Relaxed structures: La2Ru3Fe

In La2Ru3Fe, one La atom in 8 was replaced by Ca or Ba. All runs used one cell of 24 atoms, in which the atoms and the lattice relaxed.

La2Ru3Fe (R-3m), spin-polarized, relaxed in HSE12s (doubtful):
{"group": "R-3m", "cell": {"a": 5.501, "c": 12.933}, "sites": [["Fe", "3a", 0, 0, 0], ["La", "6c", 0, 0, 0.378], ["Ru", "9d", 0, 0.5, 0.5]]}

La2Ru3Fe (R-3m), spin-polarized, relaxed in HSE06 (doubtful):
{"group": "R-3m", "cell": {"a": 5.509, "c": 12.798}, "sites": [["Fe", "3a", 0, 0, 0], ["La", "6c", 0, 0, 0.3772], ["Ru", "9d", 0, 0.5, 0.5]]}

Ca substituting for La in La2Ru3Fe (R-3m), 1 in 8, spin-polarized, relaxed in PBEsol:
{"group": "R3m", "cell": {"a": 10.851, "c": 12.514}, "sites": [["Ca", "3a", 0, 0, 0.6265], ["Fe", "3a", 0, 0, 0.0009], ["Fe", "9b", 0.1694, 0.3387, 0.3314], ["La", "3a", 0, 0, 0.3726], ["La", "9b", 0.0004, 0.5002, 0.6238], ["La", "9b", 0.0018, 0.5009, 0.3776], ["Ru", "9b", 0.0836, 0.1672, 0.1648], ["Ru", "9b", 0.1651, 0.0826, 0.8322], ["Ru", "18c", 0.0019, 0.2448, 0.5018]]}

Ba substituting for La in La2Ru3Fe (R-3m), 1 in 8, spin-polarized, relaxed in PBEsol:
{"group": "R3m", "cell": {"a": 10.918, "c": 12.554}, "sites": [["Ba", "3a", 0, 0, 0.6251], ["Fe", "3a", 0, 0, 0.0002], ["Fe", "9b", 0.0055, 0.5027, 0.0001], ["La", "3a", 0, 0, 0.381], ["La", "9b", 0.0006, 0.5003, 0.6244], ["La", "9b", 0.0043, 0.5021, 0.3737], ["Ru", "9b", 0.0828, 0.1655, 0.1679], ["Ru", "9b", 0.1694, 0.0847, 0.8392], ["Ru", "18c", 0.0766, 0.4083, 0.1629]]}
